Relaxed structures from a DFT study of an interstitial N2 molecule in amorphous In-Zn oxide (In:Zn = 1:3)

They can include metastable forms and reference structures, such as a clean host or a free molecule. Learned potentials proposed many of the starting structures, and made any amorphous part.

A periodic cell (In18N2O81Zn54), relaxed in r2SCAN:
155
Lattice="12.2725 0 0 0 12.2725 0 0 0 12.2725" pbc="T T T"
Zn 2.071 0.529 0.124
O 0.288 9.141 0.064
O 6.894 1.671 0.23
Zn 2.333 9.372 0.253
In 8.99 1.45 0.447
O 0.032 12.073 0.366
Zn 3.159 3.184 0.478
Zn 5.419 5.012 0.614
O 4.656 6.817 0.628
O 9.233 10.697 0.561
In 10.614 4.266 0.806
N 9.876 7.985 0.791
O 10.925 2.256 0.932
N 10.734 7.311 0.936
O 0.436 4.437 1.171
O 7.316 5.302 1.202
Zn 8.037 9.15 1.277
O 1.843 7.474 1.371
Zn 5.197 11.025 1.381
O 3.862 9.59 1.537
O 2.085 1.871 1.573
Zn 5.726 2.209 1.694
O 4.509 3.728 1.819
Zn 0.162 8.597 1.987
Zn 0.374 2.621 2.218
O 8.888 0.554 2.327
O 6.937 10.534 2.302
Zn 0.28 11.827 2.325
O 5.063 0.433 2.364
Zn 1.005 5.825 2.375
Zn 7.067 6.679 2.461
In 3.749 7.453 2.458
Zn 9.694 10.977 2.498
O 9.945 4.733 2.747
Zn 8.014 4.175 2.826
O 11.5 10.175 2.807
O 8.364 8.143 2.9
Zn 7.061 0.266 2.979
Zn 3.254 1.013 2.953
O 7.052 2.594 3.147
O 2.736 5.744 3.222
O 11.955 1.129 3.277
O 11.986 7.101 3.287
Zn 3.313 10.219 3.312
O 2.096 11.68 3.256
O 5.643 7.451 3.505
Zn 10.069 0.958 3.827
In 9.851 6.759 3.807
In 3.729 4.141 3.883
In 6.681 9.274 3.916
O 2.729 8.46 4.028
O 7.915 5.726 4.104
O 0.499 3.627 4.278
Zn 10.877 3.972 4.328
O 3.927 2.123 4.43
O 9.447 11.357 4.481
Zn 1.025 7.796 4.625
O 4.82 10.054 4.647
O 6.696 0.314 4.906
In 6.147 2.479 5.046
O 5.447 4.548 5.007
Zn 0.102 1.771 5.132
Zn 1.583 11.423 5.139
O 10.304 2.29 5.205
Zn 6.229 6.305 5.188
O 10.241 8.185 5.343
In 11.01 10.239 5.302
Zn 4.995 11.872 5.332
O 0.742 9.566 5.542
O 10.304 5.339 5.632
Zn 3.76 8.52 5.613
O 12.1 12.059 5.655
O 7.526 9.512 5.792
Zn 1.034 4.676 5.875
Zn 8.38 4.887 5.901
Zn 8.053 11.473 5.89
O 2.915 4.238 5.962
O 3.212 12.182 6.031
O 0.943 6.636 6.185
O 7.666 3.175 6.391
Zn 11.383 6.965 6.39
O 5.028 7.323 6.465
In 3.214 2.214 6.584
O 7.66 6.469 6.752
O 5.259 1.807 6.94
O 1.158 1.875 6.867
Zn 4.09 5.47 6.857
Zn 5.995 9.013 6.929
In 8.869 8.278 7.017
In 9.39 2.081 7.052
O 3.242 9.159 7.422
Zn 1.237 9.363 7.368
O 10.12 10.058 7.41
Zn 0.197 0.171 7.499
O 8.279 0.312 7.501
O 5.697 10.939 7.47
O 0.125 4.518 7.718
Zn 10.499 4.965 7.772
In 3.576 11.209 7.849
Zn 6.419 3.113 7.996
Zn 6.294 0.496 8.13
O 5.476 4.747 8.141
O 10.325 6.936 8.071
O 10.983 1.202 8.207
O 1.487 11.187 8.215
Zn 0.971 6.245 8.408
O 9.36 3.643 8.479
O 2.922 6.069 8.451
O 7.288 8.506 8.483
In 6.742 6.365 8.67
In 0.649 2.764 8.782
O 2.888 3.072 8.773
O 0.601 8.299 8.775
Zn 11.141 9.229 8.858
In 3.585 7.945 9.14
In 9.687 11.947 9.07
Zn 6.485 10.199 9.212
O 4.304 0.097 9.391
O 6.609 1.863 9.527
In 4.015 4.704 9.781
Zn 3.133 1.571 9.93
O 8.14 10.81 9.922
O 11.455 10.991 9.866
O 5.112 6.725 9.988
O 4.897 9.416 9.982
O 8.192 6.433 10.136
Zn 10.48 6.612 10.107
Zn 1.075 11.465 10.103
Zn 9.937 2.957 10.159
O 1.192 1.155 10.255
O 0.198 6.169 10.278
Zn 8.369 8.45 10.351
O 10.285 8.609 10.518
O 11.857 3.257 10.567
O 9.868 0.974 10.846
Zn 0.619 7.981 10.782
Zn 4.167 10.95 10.843
Zn 7.031 3.084 11.007
O 2.6 8.064 10.989
Zn 5.557 1.026 11.16
O 5.493 4.152 11.172
Zn 0.657 4.682 11.406
Zn 11.804 1.42 11.538
O 2.651 4.678 11.52
Zn 5.497 7.946 11.477
O 2.406 11.08 11.513
O 8.791 3.447 11.701
Zn 7.575 10.92 11.743
O 3.771 1.593 11.752
Zn 8.247 5.46 11.766
O 10.182 5.686 11.759
In 11.046 10.454 11.836
O 5.758 11.458 11.846
O 7.175 8.796 11.882
Zn 2.795 6.509 12.144

A periodic cell (In18N2O81Zn54), relaxed in HSE06:
155
Lattice="12.2725 0 0 0 12.2725 0 0 0 12.2725" pbc="T T T"
Zn 2.068 0.541 0.088
O 0.283 9.146 0.061
O 6.895 1.66 0.231
Zn 2.337 9.374 0.247
O 0.03 12.087 0.358
In 8.985 1.482 0.454
Zn 3.179 3.181 0.469
Zn 5.423 5.018 0.617
O 4.658 6.825 0.638
O 9.245 10.651 0.564
In 10.622 4.289 0.837
N 9.878 7.906 0.788
O 10.909 2.287 0.925
N 10.768 7.289 0.914
O 0.429 4.45 1.18
O 7.315 5.307 1.21
Zn 8.039 9.144 1.278
O 1.85 7.486 1.375
Zn 5.212 11.023 1.385
O 3.864 9.592 1.541
O 2.088 1.869 1.557
Zn 5.738 2.2 1.706
O 4.521 3.719 1.815
Zn 0.164 8.613 1.99
Zn 0.384 2.622 2.211
O 8.901 0.545 2.31
O 6.943 10.521 2.317
Zn 0.29 11.843 2.324
O 5.068 0.427 2.371
Zn 1.016 5.842 2.377
Zn 7.072 6.68 2.475
In 3.746 7.459 2.459
Zn 9.707 10.973 2.497
Zn 7.997 4.188 2.832
O 9.942 4.744 2.759
O 11.514 10.192 2.785
Zn 3.255 1.015 2.943
O 8.37 8.136 2.895
Zn 7.075 0.254 2.986
O 7.07 2.582 3.154
O 2.761 5.733 3.196
O 11.953 1.142 3.273
O 11.978 7.11 3.282
Zn 3.312 10.21 3.31
O 2.104 11.678 3.261
O 5.639 7.457 3.504
Zn 10.074 0.951 3.828
In 9.847 6.76 3.816
In 3.757 4.149 3.875
In 6.679 9.264 3.916
O 2.722 8.454 4.029
O 7.922 5.735 4.113
O 0.485 3.63 4.302
Zn 10.865 3.97 4.346
O 3.918 2.137 4.421
O 9.462 11.352 4.485
Zn 1.01 7.807 4.631
O 4.824 10.044 4.648
O 6.701 0.311 4.911
In 6.159 2.471 5.041
O 5.478 4.527 4.967
Zn 0.086 1.78 5.138
Zn 1.575 11.425 5.136
O 10.286 2.284 5.214
Zn 6.213 6.298 5.19
O 10.237 8.178 5.337
In 11.002 10.243 5.334
Zn 5.003 11.857 5.338
O 10.292 5.335 5.643
Zn 3.754 8.528 5.613
O 0.725 9.571 5.551
O 12.1 12.065 5.654
O 7.526 9.497 5.779
Zn 1.053 4.684 5.881
Zn 8.365 4.89 5.912
Zn 8.06 11.463 5.893
O 2.94 4.247 5.955
O 3.215 12.178 6.03
O 0.931 6.643 6.185
O 7.66 3.169 6.397
Zn 11.371 6.963 6.397
O 5.015 7.324 6.458
In 3.216 2.22 6.555
O 7.642 6.472 6.76
O 5.246 1.808 6.92
O 1.173 1.883 6.88
Zn 4.066 5.49 6.893
Zn 6.006 9.005 6.925
In 8.867 8.261 7.01
In 9.383 2.074 7.057
O 3.243 9.159 7.437
Zn 1.242 9.368 7.378
O 10.115 10.025 7.388
Zn 0.195 0.183 7.498
O 8.282 0.313 7.502
O 5.69 10.931 7.469
O 0.147 4.52 7.726
Zn 10.518 4.948 7.76
In 3.569 11.207 7.837
Zn 6.387 3.115 7.981
Zn 6.294 0.497 8.111
O 10.312 6.915 8.071
O 10.963 1.18 8.203
O 5.469 4.76 8.152
O 1.486 11.191 8.211
Zn 0.967 6.259 8.42
O 9.38 3.63 8.469
O 2.919 6.086 8.477
O 7.297 8.503 8.478
In 6.737 6.367 8.675
In 0.688 2.781 8.785
O 2.901 3.085 8.78
O 0.567 8.312 8.77
Zn 11.109 9.244 8.871
In 3.594 7.952 9.149
In 9.672 11.987 9.106
Zn 6.486 10.188 9.205
O 4.29 0.077 9.375
O 6.574 1.861 9.515
In 4.015 4.713 9.793
Zn 3.145 1.564 9.911
O 8.122 10.853 9.911
O 11.429 11 9.884
O 5.111 6.733 9.981
O 4.899 9.412 9.985
O 8.162 6.419 10.142
Zn 10.497 6.618 10.11
Zn 1.063 11.472 10.095
O 1.201 1.158 10.248
Zn 9.949 3.001 10.176
O 0.209 6.182 10.291
Zn 8.365 8.416 10.357
O 11.88 3.254 10.549
O 10.273 8.602 10.523
Zn 0.628 8 10.77
Zn 4.166 10.951 10.835
O 9.857 0.991 10.865
Zn 7.006 3.064 10.999
O 2.604 8.069 10.983
Zn 5.56 1.003 11.168
O 5.493 4.169 11.169
Zn 0.655 4.686 11.408
Zn 11.788 1.427 11.53
O 2.653 4.687 11.524
Zn 5.495 7.949 11.477
O 2.403 11.075 11.502
O 3.776 1.592 11.734
O 8.761 3.438 11.693
O 10.188 5.628 11.725
Zn 7.582 10.897 11.735
Zn 8.252 5.435 11.764
O 5.759 11.442 11.846
O 7.179 8.793 11.882
In 11.057 10.463 11.851
Zn 2.807 6.52 12.147
